Relaxed structures from a DFT study of N on O's site in amorphous In-Ga-Zn oxide (In:Ga:Zn = 5:1:6)

They can include metastable forms and reference structures, such as a clean host or a free molecule. Learned potentials proposed many of the starting structures, and made any amorphous part.

A periodic cell (Ga6In30NO89Zn36, charge +1), relaxed in r2SCAN:
162
Lattice="12.7801 0 0 0 12.7801 0 0 0 12.7801" pbc="T T T"
Zn 1.621 2.971 0.028
Zn 11.901 1.442 0.117
Zn 1.892 5.996 0.148
O 12.105 9.8 0.133
Zn 8.138 6.998 0.245
O 2.128 10.286 0.174
Zn 9.805 3.933 0.372
O 7.287 12.771 0.519
O 5.53 9.607 0.571
O 4.187 12.776 0.668
In 11.662 6.354 0.799
Zn 4.495 8.012 0.823
O 10.516 12.096 0.954
O 5.395 2.825 1.11
In 8.894 0.985 1.308
O 0.341 2.333 1.252
Zn 6.896 4.041 1.3
In 5.673 11.586 1.362
O 8.577 3.01 1.721
O 0.757 5.599 1.684
In 8.615 9.97 1.69
O 8.04 8.017 1.837
O 10.844 4.673 1.996
N 10.422 11.068 2.076
Zn 2.442 10.076 2.169
In 12.044 9.561 2.292
O 11.165 7.67 2.42
O 1.182 8.635 2.354
Ga 4.959 2.068 2.707
Zn 12.643 4.067 2.692
O 6.749 5.311 2.739
O 4.42 7.641 2.716
O 4.179 10.651 2.746
Zn 1.114 1.263 2.757
O 7.047 10.768 2.875
O 1.761 11.854 3.041
O 5.605 0.38 3.145
O 3.106 1.607 3.061
Zn 7.873 6.796 3.234
O 8.993 0.573 3.365
In 9.383 4.004 3.406
O 2.98 5.231 3.446
In 1.537 6.737 3.377
In 5.615 9.208 3.411
O 12.346 0.376 3.641
In 4.968 5.815 3.666
Zn 10.635 12.242 3.662
In 3.683 12.394 3.824
Zn 7.268 12.516 3.903
O 0.791 2.954 4.015
Ga 11.087 6.796 4.024
O 5.014 3.264 4.098
O 9.404 6.011 4.237
O 12.483 5.621 4.263
O 12.023 10.344 4.269
In 2.834 3.393 4.378
O 6.73 7.694 4.517
Ga 0.596 11.621 4.496
O 7.953 3.161 4.663
O 10.788 3.061 4.752
Zn 12.444 1.654 5.128
O 1.869 7.575 5.264
O 8.756 10.202 5.328
In 9.227 1.698 5.353
O 5.066 9.78 5.356
O 11.344 7.914 5.474
Zn 10.613 9.725 5.527
O 1.729 10.331 5.586
O 5.031 5.354 5.711
Zn 3.3 8.971 5.7
O 10.356 12.611 5.727
O 7.558 0.227 5.82
In 6.333 3.727 5.778
Zn 0.432 8.849 5.872
O 3.842 12.484 5.881
In 12.094 4.448 6.001
Zn 8.825 6.047 6.086
In 7.278 8.892 6.058
O 0.486 12.663 6.067
O 3.015 2.684 6.255
Ga 8.818 11.732 6.307
Zn 5.093 11.165 6.809
O 12.416 2.546 6.911
O 1.151 4.804 7.036
O 7.54 5.012 7.021
O 10.529 5.432 7.103
O 8.8 7.756 7.098
Zn 11.743 11.991 7.128
In 4.276 1.355 7.182
Zn 5.359 6.304 7.229
O 3.829 7.673 7.154
In 2.072 11.758 7.178
In 2.027 6.634 7.342
O 11.423 10.083 7.276
O 9.13 2.196 7.459
O 6.002 2.537 7.548
In 11.021 7.504 7.587
O 0.379 7.962 7.726
O 6.39 9.817 7.652
In 1.603 2.825 7.774
O 3.547 10.435 7.983
In 7.446 1 8.117
O 8.614 11.82 8.113
O 5.596 12.678 8.121
O 2.477 0.786 8.212
Zn 11.038 2.051 8.185
In 8.947 4.21 8.35
Zn 4.85 8.811 8.38
O 11.392 0.26 8.741
Zn 7.844 7.488 8.811
O 5.947 6.978 8.865
Zn 12.52 9.593 8.934
O 0.881 11.239 8.961
Zn 7.385 10.664 9.054
O 3.449 3.02 9.153
O 2.671 6.314 9.51
Zn 5.53 3.041 9.633
O 10.558 3.325 9.624
O 12.403 5.749 9.619
O 10.969 8.222 9.599
Zn 9.851 12.269 9.603
O 8.793 5.956 9.677
Zn 0.247 0.147 9.792
O 0.667 2.192 9.76
O 7.621 3.44 9.934
O 8.019 9.039 9.939
In 2.713 10.208 9.893
Zn 4.919 12.417 9.945
O 8.433 0.746 10.094
Zn 2.681 1.446 10.097
Zn 0.961 6.998 10.226
Zn 3.049 4.508 10.265
O 4.487 9.014 10.333
In 12.496 3.893 10.526
O 1.14 8.978 10.468
O 5.066 4.773 10.644
In 10.639 6.278 10.589
In 4.508 6.902 10.626
O 6.389 11.312 10.605
O 3.134 12.107 10.609
Zn 9.194 2.404 10.737
O 5.531 1.382 10.778
O 10.725 11.014 10.754
In 7.114 5.271 10.898
In 9.763 9.179 11.116
Zn 7.126 0.183 11.415
In 6.486 9.373 11.516
O 1.618 4.45 11.637
O 6.503 7.188 11.764
O 0.106 12.731 11.949
O 2.696 1.639 12.039
O 11.249 4.779 12.046
O 0.415 7.236 12.288
O 10.034 7.358 12.298
Ga 0.914 9.022 12.336
Ga 11.582 11.437 12.301
Zn 4.697 1.666 12.513
O 10.104 1.915 12.481
O 3.451 6.96 12.465
O 8.371 9.938 12.45
In 2.39 12.335 12.553
O 8.086 5.001 12.741

A periodic cell (Ga6In30NO89Zn36, charge +1), relaxed in HSE06:
162
Lattice="12.7801 0 0 0 12.7801 0 0 0 12.7801" pbc="T T T"
Zn 1.634 2.95 0.025
Zn 11.893 1.42 0.131
O 12.113 9.808 0.146
Zn 1.921 6.003 0.153
Zn 8.164 7.006 0.231
O 2.111 10.303 0.187
Zn 9.813 3.937 0.389
O 5.54 9.612 0.524
O 7.292 12.763 0.512
O 4.211 12.757 0.647
In 11.687 6.35 0.796
Zn 4.55 7.997 0.833
O 10.496 12.066 0.95
O 5.401 2.814 1.128
O 0.346 2.321 1.245
In 8.876 0.993 1.308
Zn 6.904 4.041 1.331
In 5.677 11.563 1.351
O 8.586 3.013 1.747
O 0.769 5.61 1.692
In 8.592 9.957 1.672
O 8.138 7.989 1.841
O 10.857 4.673 1.999
N 10.391 11.054 2.043
Zn 2.417 10.087 2.182
In 12.02 9.553 2.289
O 11.203 7.647 2.422
O 1.164 8.644 2.397
Ga 4.958 2.056 2.721
Zn 12.659 4.066 2.687
O 6.71 5.339 2.735
O 4.47 7.646 2.727
O 4.18 10.656 2.709
Zn 1.116 1.261 2.762
O 7.035 10.751 2.865
O 3.113 1.595 3.071
O 1.774 11.851 3.08
O 5.601 0.37 3.15
Zn 7.831 6.814 3.255
O 9 0.572 3.351
In 9.413 4.001 3.413
In 1.497 6.735 3.401
O 2.948 5.234 3.487
In 5.58 9.24 3.479
O 12.35 0.372 3.635
In 4.929 5.794 3.638
Zn 10.641 12.235 3.635
In 3.696 12.373 3.827
Zn 7.277 12.515 3.883
O 0.802 2.95 4.014
Ga 11.073 6.79 4.028
O 5.01 3.253 4.109
O 9.393 6.004 4.234
O 11.997 10.378 4.238
O 12.464 5.613 4.279
In 2.836 3.372 4.38
O 6.769 7.802 4.541
Ga 0.588 11.623 4.508
O 7.968 3.174 4.66
O 10.788 3.058 4.763
Zn 12.441 1.654 5.123
O 1.819 7.565 5.281
O 4.913 9.842 5.33
O 8.796 10.228 5.346
In 9.223 1.707 5.351
O 11.325 7.907 5.481
Zn 10.646 9.737 5.527
O 1.67 10.34 5.626
O 5.112 5.385 5.666
Zn 3.227 8.973 5.71
O 10.365 12.645 5.729
O 7.573 0.238 5.804
In 6.352 3.734 5.773
Zn 0.403 8.849 5.908
O 3.813 12.519 5.874
In 12.104 4.442 6.01
Zn 8.862 6.001 6.099
In 7.407 8.883 6.097
O 0.492 12.684 6.065
O 3.03 2.732 6.274
Ga 8.839 11.765 6.303
Zn 5.066 11.173 6.787
O 12.428 2.553 6.914
O 7.576 4.974 7.029
O 1.137 4.807 7.067
O 10.557 5.417 7.115
O 8.832 7.714 7.128
Zn 11.755 12.013 7.128
In 4.274 1.367 7.165
Zn 5.308 6.339 7.196
O 3.777 7.664 7.155
In 2.067 11.781 7.182
O 11.457 10.101 7.264
In 1.996 6.63 7.362
O 9.125 2.187 7.461
O 6.002 2.53 7.529
In 11.03 7.471 7.595
O 6.385 9.811 7.582
O 0.361 7.945 7.748
In 1.609 2.832 7.778
O 3.534 10.447 7.978
In 7.442 0.998 8.106
O 8.603 11.819 8.101
O 5.597 12.687 8.097
O 2.492 0.806 8.206
Zn 11.044 2.056 8.182
Zn 4.842 8.817 8.348
In 8.938 4.185 8.377
O 11.383 0.264 8.748
O 5.926 7.005 8.826
Zn 7.833 7.449 8.834
Zn 12.517 9.599 8.925
Zn 7.356 10.653 9.01
O 0.884 11.252 8.954
O 3.439 3.042 9.162
O 2.67 6.328 9.525
Zn 5.524 3.043 9.63
O 10.559 3.323 9.629
O 12.401 5.757 9.646
O 10.949 8.207 9.585
Zn 9.842 12.259 9.591
O 8.792 5.93 9.699
Zn 0.223 0.142 9.813
O 0.663 2.212 9.762
O 8.009 9.042 9.908
In 2.71 10.203 9.871
Zn 4.92 12.418 9.923
O 7.619 3.434 9.951
O 8.424 0.741 10.082
Zn 2.681 1.468 10.095
Zn 3.052 4.529 10.278
Zn 0.966 7.007 10.251
O 4.478 9.009 10.306
In 12.499 3.905 10.527
O 1.139 8.999 10.471
O 5.084 4.792 10.628
In 10.635 6.27 10.592
In 4.526 6.911 10.616
O 6.386 11.303 10.575
O 3.136 12.088 10.589
Zn 9.2 2.383 10.736
O 5.521 1.378 10.773
O 10.698 10.997 10.758
In 7.12 5.247 10.928
In 9.743 9.165 11.087
Zn 7.117 0.165 11.402
In 6.488 9.372 11.485
O 1.62 4.442 11.654
O 6.532 7.187 11.73
O 0.07 12.723 11.938
O 2.696 1.608 12.041
O 11.26 4.784 12.048
O 0.449 7.252 12.306
O 10.064 7.362 12.28
Ga 0.909 9.044 12.333
Ga 11.56 11.423 12.298
O 8.364 9.89 12.437
Zn 4.711 1.657 12.521
O 10.092 1.92 12.503
O 3.511 6.928 12.474
In 2.433 12.314 12.528
O 8.09 4.997 12.754

A periodic cell (Ga6In30NO89Zn36, net moment 1 μB), relaxed in r2SCAN:
162
Lattice="12.7801 0 0 0 12.7801 0 0 0 12.7801" pbc="T T T"
Zn 1.576 2.974 0.002
Zn 11.789 1.447 0.226
Zn 1.901 6.001 0.171
Zn 8.14 6.983 0.195
O 2.119 10.292 0.174
Zn 9.76 3.968 0.33
O 12.073 9.896 0.254
O 7.25 0.024 0.484
O 5.51 9.604 0.575
O 4.164 12.761 0.66
In 11.679 6.275 0.772
Zn 4.491 8.005 0.834
O 10.775 12.653 0.951
O 5.37 2.815 1.116
In 8.887 1.026 1.197
O 0.344 2.322 1.258
Zn 6.862 4.04 1.28
In 5.671 11.591 1.358
O 8.525 3.016 1.706
O 0.768 5.539 1.68
O 7.897 7.916 1.814
In 8.57 9.833 1.759
O 10.851 4.587 1.973
Zn 2.447 10.074 2.153
O 1.243 8.567 2.327
O 11.189 7.515 2.392
In 12.09 9.39 2.381
N 10.32 10.533 2.616
Zn 1.129 1.218 2.739
Ga 4.978 2.042 2.715
Zn 12.641 3.996 2.689
O 4.404 7.623 2.729
O 6.696 5.249 2.764
O 4.181 10.627 2.758
O 7.022 10.747 2.866
O 1.788 11.858 3.037
O 5.634 0.353 3.138
O 3.128 1.57 3.062
Zn 7.837 6.719 3.239
Zn 10.682 12.34 3.171
O 9.013 0.572 3.288
In 9.382 3.929 3.389
O 2.968 5.18 3.447
In 1.528 6.679 3.384
In 5.615 9.183 3.408
O 12.358 0.303 3.654
In 4.936 5.799 3.678
In 3.712 12.368 3.842
Zn 7.32 12.484 3.887
O 0.796 2.873 4
Ga 11.055 6.704 4.018
O 5.009 3.214 4.127
O 9.369 5.927 4.213
O 12.483 5.569 4.28
In 2.828 3.337 4.37
O 12.33 10.124 4.396
O 6.745 7.685 4.522
Ga 0.647 11.616 4.512
O 10.805 3.032 4.744
O 7.96 3.091 4.658
Zn 12.419 1.615 5.136
O 1.887 7.561 5.245
In 9.261 1.641 5.335
Zn 10.637 9.799 5.344
O 8.755 10.217 5.334
O 11.201 7.908 5.389
O 5.132 9.78 5.371
O 1.901 10.364 5.604
O 5.026 5.343 5.716
Zn 3.346 8.967 5.712
O 7.591 0.19 5.811
In 6.354 3.724 5.754
Zn 0.486 8.887 5.774
O 10.397 12.647 5.812
O 3.897 12.502 5.891
In 12.066 4.456 6.048
In 7.26 8.934 6.046
Zn 8.817 6.095 6.069
O 0.509 12.636 6.085
O 2.99 2.682 6.263
Ga 8.885 11.725 6.336
Zn 5.125 11.179 6.832
O 12.411 2.539 6.908
O 7.536 5.031 6.984
O 1.133 4.818 7.064
O 10.519 5.504 7.096
O 8.745 7.781 7.107
In 4.285 1.378 7.183
Zn 5.365 6.303 7.227
O 3.821 7.677 7.167
O 11.309 10.055 7.237
In 2.115 11.765 7.201
Zn 11.753 11.962 7.152
O 9.132 2.216 7.439
In 1.989 6.663 7.354
O 6.007 2.549 7.53
In 10.947 7.689 7.506
O 0.358 8.033 7.628
O 6.394 9.809 7.689
In 1.59 2.83 7.783
In 7.46 1.01 8.084
O 3.594 10.47 8.05
O 8.625 11.825 8.139
O 5.614 12.696 8.128
O 2.502 0.793 8.224
Zn 11.025 2.019 8.173
In 8.964 4.249 8.302
Zn 4.841 8.82 8.4
O 11.405 0.245 8.773
Zn 7.83 7.538 8.835
O 5.945 6.975 8.869
Zn 12.541 9.586 8.891
O 0.874 11.227 8.934
O 3.446 3.046 9.144
Zn 7.388 10.685 9.071
O 2.663 6.342 9.521
Zn 5.52 3.052 9.616
O 10.563 3.365 9.556
O 12.433 5.793 9.627
O 10.969 8.3 9.585
Zn 9.845 12.298 9.646
O 0.667 2.219 9.747
O 8.794 5.986 9.657
Zn 0.234 0.118 9.855
O 7.6 3.479 9.869
In 2.704 10.209 9.933
Zn 4.899 12.417 9.933
O 8.04 9.073 9.983
O 8.412 0.786 10.072
Zn 2.674 1.469 10.099
Zn 3.033 4.519 10.269
Zn 0.983 7.004 10.307
O 4.475 9.011 10.358
In 12.47 3.912 10.498
In 10.649 6.347 10.534
O 1.108 8.998 10.495
O 5.052 4.779 10.643
In 4.505 6.905 10.634
O 6.373 11.32 10.616
O 3.122 12.116 10.616
Zn 9.162 2.472 10.675
O 5.504 1.398 10.766
In 7.104 5.293 10.849
O 10.676 11.114 10.904
In 9.785 9.239 11.165
Zn 7.097 0.223 11.382
In 6.488 9.388 11.534
O 1.594 4.474 11.632
O 6.497 7.202 11.732
O 0.193 12.726 11.914
O 2.705 1.676 12.033
O 11.226 4.833 11.998
O 0.413 7.276 12.331
O 10.023 7.385 12.273
O 10.046 2.103 12.377
Ga 0.846 9.082 12.366
Ga 11.563 11.568 12.441
Zn 4.68 1.661 12.515
O 3.471 6.926 12.484
O 8.368 9.943 12.523
In 2.349 12.363 12.549
O 8.043 5 12.71

A periodic cell (Ga6In30NO89Zn36, net moment 1 μB), relaxed in HSE06:
162
Lattice="12.7801 0 0 0 12.7801 0 0 0 12.7801" pbc="T T T"
Zn 11.783 1.439 0.23
Zn 1.927 6.005 0.174
Zn 8.165 6.979 0.169
O 2.109 10.304 0.192
Zn 9.768 3.974 0.343
O 12.089 9.908 0.272
O 7.253 0.021 0.484
O 5.524 9.607 0.551
O 4.17 12.734 0.643
In 11.71 6.266 0.769
Zn 4.545 7.983 0.845
O 10.76 12.658 0.932
O 5.377 2.803 1.128
In 8.874 1.037 1.194
O 0.35 2.312 1.249
Zn 6.871 4.037 1.297
In 5.669 11.576 1.355
O 8.537 3.02 1.726
O 0.785 5.546 1.69
In 8.54 9.812 1.745
O 7.979 7.878 1.804
O 10.864 4.584 1.976
Zn 2.428 10.085 2.169
O 11.229 7.487 2.394
O 1.235 8.569 2.371
In 12.08 9.372 2.385
N 10.304 10.507 2.57
Zn 1.122 1.21 2.746
Ga 4.981 2.037 2.727
Zn 12.658 3.992 2.684
O 4.448 7.621 2.74
O 6.66 5.265 2.755
O 4.181 10.632 2.753
O 7.011 10.732 2.858
O 5.63 0.347 3.138
O 3.135 1.566 3.065
O 1.794 11.861 3.073
Zn 10.685 12.332 3.112
Zn 7.806 6.72 3.25
O 9.02 0.568 3.272
In 9.409 3.924 3.396
In 1.501 6.674 3.407
O 2.943 5.177 3.485
In 5.589 9.204 3.457
O 12.35 0.288 3.65
In 4.905 5.776 3.656
In 3.715 12.367 3.838
Zn 7.328 12.486 3.869
O 0.803 2.86 3.997
Ga 11.046 6.694 4.019
O 5.005 3.203 4.139
O 9.366 5.917 4.208
O 12.47 5.56 4.298
In 2.827 3.316 4.37
O 12.307 10.133 4.38
O 6.794 7.768 4.521
Ga 0.633 11.613 4.523
O 7.971 3.099 4.651
O 10.801 3.028 4.757
Zn 12.407 1.611 5.132
In 9.253 1.65 5.338
O 1.852 7.553 5.258
O 11.191 7.898 5.393
O 5.072 9.783 5.383
Zn 10.642 9.793 5.367
O 8.773 10.245 5.354
O 1.858 10.367 5.635
In 6.372 3.729 5.75
O 5.097 5.37 5.679
Zn 3.302 8.974 5.736
O 7.6 0.202 5.798
Zn 0.46 8.889 5.777
O 10.397 12.687 5.843
O 3.879 12.517 5.88
In 12.071 4.456 6.062
Zn 8.839 6.079 6.077
In 7.315 8.947 6.064
O 0.509 12.646 6.085
O 2.999 2.71 6.272
Ga 8.894 11.756 6.342
Zn 5.107 11.183 6.823
O 12.42 2.55 6.91
O 7.571 4.999 6.982
O 1.122 4.822 7.09
O 10.537 5.502 7.106
O 8.757 7.77 7.115
In 4.284 1.382 7.163
Zn 5.313 6.329 7.207
O 3.776 7.666 7.178
O 11.326 10.063 7.238
In 2.11 11.783 7.201
Zn 11.759 11.975 7.16
O 9.123 2.213 7.446
In 1.956 6.665 7.365
O 6.002 2.542 7.509
In 10.95 7.67 7.51
O 0.338 8.021 7.638
O 6.392 9.809 7.661
In 1.595 2.837 7.782
O 3.579 10.47 8.037
In 7.455 1.014 8.082
O 8.613 11.834 8.139
O 5.612 12.707 8.111
O 2.514 0.807 8.216
Zn 11.027 2.023 8.168
In 8.96 4.237 8.316
Zn 4.839 8.82 8.385
O 11.4 0.253 8.787
O 5.929 6.996 8.841
Zn 7.823 7.519 8.842
Zn 12.539 9.587 8.878
O 0.875 11.232 8.919
O 3.437 3.067 9.146
Zn 7.374 10.681 9.052
O 2.661 6.358 9.536
Zn 5.512 3.054 9.615
O 10.565 3.37 9.556
O 10.949 8.289 9.572
Zn 9.839 12.298 9.645
O 0.667 2.244 9.745
O 12.43 5.806 9.65
O 8.793 5.973 9.669
Zn 0.225 0.109 9.864
O 7.597 3.482 9.873
In 2.702 10.201 9.907
Zn 4.899 12.418 9.92
O 8.033 9.076 9.968
O 8.402 0.787 10.069
Zn 2.675 1.495 10.094
Zn 3.033 4.541 10.273
Zn 0.986 7.016 10.328
O 4.464 9.008 10.341
In 12.473 3.929 10.493
In 10.643 6.346 10.533
O 1.107 9.019 10.501
O 5.066 4.798 10.626
In 4.517 6.914 10.629
O 6.368 11.313 10.602
O 3.117 12.095 10.595
Zn 9.166 2.464 10.67
O 5.494 1.395 10.764
In 7.107 5.279 10.861
O 10.655 11.103 10.916
In 9.769 9.232 11.145
Zn 7.088 0.21 11.377
In 6.492 9.389 11.519
O 1.595 4.468 11.644
O 6.516 7.204 11.703
O 0.188 12.713 11.91
O 2.707 1.649 12.03
O 11.239 4.843 11.999
O 0.444 7.29 12.35
O 10.047 7.393 12.251
O 10.034 2.114 12.388
Ga 0.846 9.101 12.366
Ga 11.557 11.562 12.44
Zn 4.686 1.644 12.526
O 3.523 6.898 12.494
O 8.362 9.914 12.513
In 2.369 12.343 12.519
O 8.044 4.99 12.706
Zn 1.593 2.956 12.777

A periodic cell (Ga6In30NO89Zn36, charge -1), relaxed in r2SCAN:
162
Lattice="12.7801 0 0 0 12.7801 0 0 0 12.7801" pbc="T T T"
Zn 1.584 2.969 0.009
Zn 11.786 1.452 0.222
Zn 1.907 5.985 0.183
Zn 8.148 6.997 0.204
O 12.075 9.887 0.236
O 2.13 10.292 0.16
Zn 9.751 3.964 0.334
O 7.25 0.036 0.47
O 5.485 9.61 0.573
O 4.172 12.759 0.669
In 11.686 6.251 0.751
Zn 4.457 8.025 0.838
O 10.782 12.662 0.933
O 5.378 2.801 1.135
In 8.886 1.023 1.204
O 0.351 2.307 1.255
Zn 6.854 4.041 1.315
In 5.689 11.596 1.359
O 8.519 3.01 1.717
O 0.777 5.517 1.689
O 7.869 7.926 1.825
In 8.655 9.827 1.775
O 10.863 4.555 1.972
Zn 2.451 10.076 2.152
O 1.251 8.562 2.274
O 11.244 7.471 2.373
In 12.092 9.393 2.371
Zn 1.13 1.2 2.742
Ga 4.995 2.018 2.734
Zn 12.644 3.984 2.701
O 4.371 7.658 2.734
O 6.652 5.243 2.794
N 10.304 10.366 2.84
O 4.184 10.63 2.76
O 7.041 10.735 2.84
O 1.794 11.87 3.03
O 5.656 0.33 3.148
O 3.139 1.563 3.062
Zn 10.704 12.24 3.051
Zn 7.825 6.704 3.231
O 9.037 0.525 3.276
In 9.401 3.9 3.398
In 1.511 6.688 3.382
In 5.641 9.19 3.376
O 2.978 5.202 3.477
O 12.338 0.286 3.645
In 4.933 5.878 3.733
In 3.717 12.361 3.852
Zn 7.346 12.434 3.909
O 0.81 2.86 3.988
Ga 11.034 6.696 4.006
O 5.016 3.159 4.165
O 9.351 5.898 4.193
O 12.468 5.58 4.313
In 2.843 3.34 4.365
O 12.416 10.088 4.436
O 6.677 7.627 4.518
Ga 0.642 11.623 4.505
O 7.97 3.052 4.65
Zn 10.393 9.739 4.707
O 10.814 3.013 4.754
Zn 12.411 1.616 5.125
O 1.867 7.585 5.232
In 9.274 1.592 5.319
O 11.012 7.97 5.316
O 5.145 9.773 5.359
O 8.631 10.186 5.408
O 1.967 10.397 5.611
In 6.373 3.718 5.741
O 4.997 5.308 5.743
Zn 3.348 8.968 5.693
O 7.62 0.162 5.83
Zn 0.485 8.952 5.795
O 10.397 12.629 5.849
O 3.928 12.51 5.895
In 12.044 4.483 6.094
Zn 8.836 6.104 6.069
In 7.161 8.893 6.066
O 0.514 12.639 6.086
O 2.975 2.669 6.256
Ga 8.919 11.668 6.374
Zn 5.123 11.177 6.845
O 12.414 2.548 6.908
O 7.536 5.028 6.966
O 1.137 4.823 7.069
O 10.496 5.528 7.104
O 8.664 7.772 7.124
Zn 11.754 11.919 7.127
In 4.297 1.39 7.175
Zn 5.326 6.275 7.248
O 3.801 7.678 7.157
In 2.125 11.776 7.212
In 1.949 6.688 7.345
O 9.135 2.217 7.428
In 10.84 7.938 7.435
O 11.279 10.074 7.393
O 6.019 2.551 7.53
O 0.328 8.061 7.587
O 6.345 9.796 7.723
In 1.591 2.831 7.782
In 7.475 0.994 8.061
O 3.599 10.486 8.08
O 5.619 12.703 8.133
O 2.522 0.801 8.226
Zn 11.018 2.002 8.154
O 8.614 11.807 8.167
In 8.966 4.252 8.288
Zn 4.794 8.812 8.42
O 11.419 0.24 8.765
O 5.911 6.962 8.877
Zn 7.797 7.513 8.864
Zn 12.543 9.61 8.921
O 0.913 11.244 8.966
O 3.454 3.052 9.14
Zn 7.375 10.664 9.078
O 10.572 3.36 9.543
O 2.67 6.345 9.522
Zn 5.533 3.047 9.613
O 12.463 5.77 9.639
O 10.942 8.276 9.593
Zn 9.861 12.284 9.632
O 8.775 5.968 9.67
O 0.685 2.213 9.754
Zn 0.24 0.127 9.853
O 7.604 3.475 9.871
Zn 4.91 12.415 9.933
O 8.027 9.059 9.993
In 2.7 10.223 9.96
O 8.426 0.785 10.063
Zn 2.694 1.47 10.102
Zn 3.034 4.521 10.265
Zn 0.991 6.995 10.319
O 4.459 9.005 10.382
In 12.473 3.895 10.504
In 10.655 6.336 10.488
O 1.098 8.994 10.495
In 4.51 6.896 10.649
O 6.376 11.316 10.631
O 3.14 12.13 10.632
Zn 9.173 2.468 10.663
O 5.056 4.767 10.66
O 5.509 1.401 10.771
In 7.108 5.271 10.879
O 10.668 11.107 10.91
In 9.786 9.223 11.167
Zn 7.112 0.227 11.367
O 1.604 4.466 11.639
In 6.491 9.383 11.551
O 6.5 7.193 11.733
O 0.201 12.724 11.914
O 2.72 1.681 12.038
O 11.219 4.82 11.986
O 0.429 7.261 12.331
O 10.026 7.356 12.261
O 10.039 2.109 12.376
Ga 0.852 9.07 12.377
Ga 11.569 11.563 12.436
Zn 4.695 1.656 12.524
O 3.473 6.912 12.494
O 8.372 9.91 12.538
In 2.354 12.371 12.559
O 8.036 5.002 12.744

A periodic cell (Ga6In30NO89Zn36, charge -1), relaxed in HSE06:
162
Lattice="12.7801 0 0 0 12.7801 0 0 0 12.7801" pbc="T T T"
Zn 1.599 2.948 0.002
Zn 11.778 1.441 0.23
Zn 1.933 5.987 0.187
Zn 8.174 6.991 0.179
O 12.088 9.896 0.25
O 2.117 10.303 0.183
Zn 9.761 3.969 0.344
O 7.254 0.033 0.474
O 5.492 9.614 0.548
In 11.715 6.243 0.747
O 4.178 12.729 0.654
Zn 4.513 8 0.846
O 10.765 12.66 0.92
O 5.385 2.788 1.146
In 8.876 1.03 1.205
O 0.357 2.296 1.245
Zn 6.863 4.037 1.325
In 5.689 11.579 1.358
O 8.532 3.013 1.735
O 0.792 5.523 1.698
O 7.936 7.89 1.812
In 8.643 9.805 1.772
O 10.875 4.552 1.974
Zn 2.434 10.085 2.172
O 1.242 8.563 2.319
O 11.275 7.446 2.373
In 12.081 9.376 2.372
Zn 1.123 1.193 2.748
Ga 5 2.016 2.745
Zn 12.66 3.981 2.693
O 4.411 7.655 2.743
O 6.618 5.258 2.779
N 10.297 10.348 2.816
O 4.184 10.631 2.764
O 7.031 10.717 2.832
Zn 10.696 12.229 3.031
O 5.651 0.324 3.147
O 3.148 1.561 3.066
O 1.802 11.876 3.063
Zn 7.799 6.703 3.238
O 9.036 0.525 3.264
In 9.424 3.893 3.405
In 1.485 6.681 3.404
In 5.62 9.205 3.421
O 2.954 5.197 3.508
O 12.333 0.272 3.642
In 4.904 5.854 3.71
In 3.722 12.364 3.846
Zn 7.352 12.435 3.894
O 0.819 2.849 3.982
Ga 11.022 6.686 4.005
O 5.015 3.151 4.177
O 9.346 5.886 4.185
O 12.454 5.574 4.331
In 2.844 3.321 4.364
O 12.404 10.093 4.424
O 6.72 7.693 4.52
Ga 0.631 11.621 4.515
O 7.977 3.063 4.648
Zn 10.382 9.736 4.686
O 10.808 3.002 4.761
Zn 12.4 1.616 5.118
O 1.84 7.577 5.243
In 9.26 1.603 5.324
O 10.991 7.963 5.312
O 5.117 9.768 5.379
O 8.645 10.208 5.428
O 1.937 10.399 5.637
In 6.386 3.723 5.742
O 5.053 5.332 5.708
Zn 3.317 8.975 5.722
O 7.626 0.172 5.822
Zn 0.465 8.955 5.789
O 3.915 12.521 5.884
O 10.393 12.662 5.866
In 12.044 4.487 6.109
Zn 8.853 6.094 6.076
In 7.194 8.911 6.075
O 0.512 12.642 6.087
O 2.983 2.695 6.265
Ga 8.925 11.694 6.379
Zn 5.109 11.18 6.843
O 12.424 2.56 6.907
O 7.562 5.004 6.965
O 1.124 4.83 7.095
O 10.5 5.509 7.109
O 8.668 7.769 7.129
Zn 11.753 11.933 7.132
In 4.294 1.392 7.159
Zn 5.279 6.298 7.23
O 3.759 7.666 7.17
In 2.121 11.791 7.21
O 9.127 2.214 7.435
In 1.912 6.696 7.352
In 10.824 7.97 7.428
O 11.279 10.084 7.392
O 6.013 2.541 7.512
O 0.304 8.059 7.588
O 6.344 9.795 7.708
In 1.595 2.839 7.78
In 7.47 0.998 8.06
Zn 11.022 2.009 8.149
O 3.585 10.482 8.062
O 5.618 12.713 8.122
O 2.53 0.813 8.216
O 8.604 11.817 8.166
In 8.966 4.246 8.294
Zn 4.796 8.809 8.41
O 11.414 0.248 8.776
O 5.896 6.979 8.854
Zn 7.79 7.5 8.87
Zn 12.546 9.611 8.909
O 0.916 11.248 8.95
O 3.446 3.07 9.141
Zn 7.367 10.662 9.066
O 10.576 3.365 9.543
O 2.67 6.359 9.536
Zn 5.53 3.049 9.613
O 10.921 8.275 9.579
Zn 9.856 12.285 9.632
O 12.462 5.787 9.663
O 8.775 5.959 9.678
O 0.684 2.239 9.75
Zn 0.231 0.119 9.859
O 7.605 3.48 9.87
In 2.7 10.215 9.931
Zn 4.915 12.415 9.927
O 8.023 9.062 9.986
O 8.418 0.787 10.06
Zn 2.694 1.494 10.095
Zn 3.038 4.541 10.269
Zn 1.001 7.005 10.342
O 4.447 9.001 10.368
In 12.475 3.915 10.496
In 10.651 6.342 10.481
O 1.101 9.014 10.501
O 5.072 4.783 10.644
In 4.523 6.904 10.644
O 6.376 11.309 10.624
O 3.137 12.107 10.611
Zn 9.178 2.463 10.656
O 5.502 1.397 10.771
In 7.114 5.261 10.884
O 10.648 11.1 10.922
In 9.773 9.219 11.153
Zn 7.107 0.217 11.366
In 6.501 9.384 11.544
O 1.606 4.459 11.65
O 6.518 7.195 11.707
O 0.196 12.709 11.911
O 2.722 1.651 12.034
O 11.232 4.832 11.985
O 10.051 7.363 12.239
O 10.029 2.116 12.387
O 0.462 7.275 12.35
Ga 0.853 9.089 12.376
Ga 11.562 11.556 12.438
Zn 4.7 1.637 12.536
O 3.525 6.881 12.504
O 8.374 9.883 12.538
In 2.374 12.349 12.529
O 8.038 4.992 12.735
